Relaxed crystal structures

Ba3Pd6In5 (Immm), relaxed in r2SCAN:
{"group": "Immm", "cell": {"a": 4.721, "b": 10.435, "c": 13.64}, "sites": [["Ba", "2a", 0, 0, 0], ["Ba", "4i", 0, 0, 0.3082], ["Pd", "4h", 0, 0.1857, 0.5], ["Pd", "8l", 0, 0.2814, 0.1135], ["In", "2d", 0.5, 0, 0.5], ["In", "8l", 0, 0.3263, 0.3247]]}

Ba3Pd6Pb5 (Immm), relaxed in r2SCAN:
{"group": "Immm", "cell": {"a": 4.795, "b": 10.905, "c": 13.579}, "sites": [["Ba", "2a", 0, 0, 0], ["Ba", "4i", 0, 0, 0.3057], ["Pd", "4h", 0, 0.1801, 0.5], ["Pd", "8l", 0, 0.2811, 0.1126], ["Pb", "2d", 0.5, 0, 0.5], ["Pb", "8l", 0, 0.3281, 0.329]]}

Ba3Pd6Pb5 (Immm), relaxed in PBEsol:
{"group": "Immm", "cell": {"a": 4.776, "b": 10.606, "c": 13.436}, "sites": [["Ba", "2a", 0, 0, 0], ["Ba", "4i", 0, 0, 0.3087], ["Pd", "4h", 0, 0.1837, 0.5], ["Pd", "8l", 0, 0.2777, 0.1118], ["Pb", "2d", 0.5, 0, 0.5], ["Pb", "8l", 0, 0.3326, 0.3265]]}

Ca3Ag6In5 (Immm), relaxed in r2SCAN:
{"group": "Immm", "cell": {"a": 4.76, "b": 9.854, "c": 13.745}, "sites": [["Ca", "2a", 0, 0, 0], ["Ca", "4i", 0, 0, 0.3082], ["Ag", "4h", 0, 0.19, 0.5], ["Ag", "8l", 0, 0.2756, 0.1228], ["In", "2d", 0.5, 0, 0.5], ["In", "8l", 0, 0.3516, 0.327]]}

Sr3Mg6In5 (Immm), relaxed in r2SCAN:
{"group": "Immm", "cell": {"a": 4.962, "b": 10.586, "c": 14.588}, "sites": [["Sr", "2a", 0, 0, 0], ["Sr", "4i", 0, 0, 0.2878], ["Mg", "4h", 0, 0.18, 0.5], ["Mg", "8l", 0, 0.2834, 0.1445], ["In", "2d", 0.5, 0, 0.5], ["In", "8l", 0, 0.362, 0.3463]]}

Ba3Pd6Tl5 (Immm), relaxed in r2SCAN:
{"group": "Immm", "cell": {"a": 4.722, "b": 10.531, "c": 13.949}, "sites": [["Ba", "2a", 0, 0, 0], ["Ba", "4i", 0, 0, 0.3122], ["Pd", "4h", 0, 0.189, 0.5], ["Pd", "8l", 0, 0.2791, 0.1096], ["Tl", "2d", 0.5, 0, 0.5], ["Tl", "8l", 0, 0.3333, 0.3249]]}
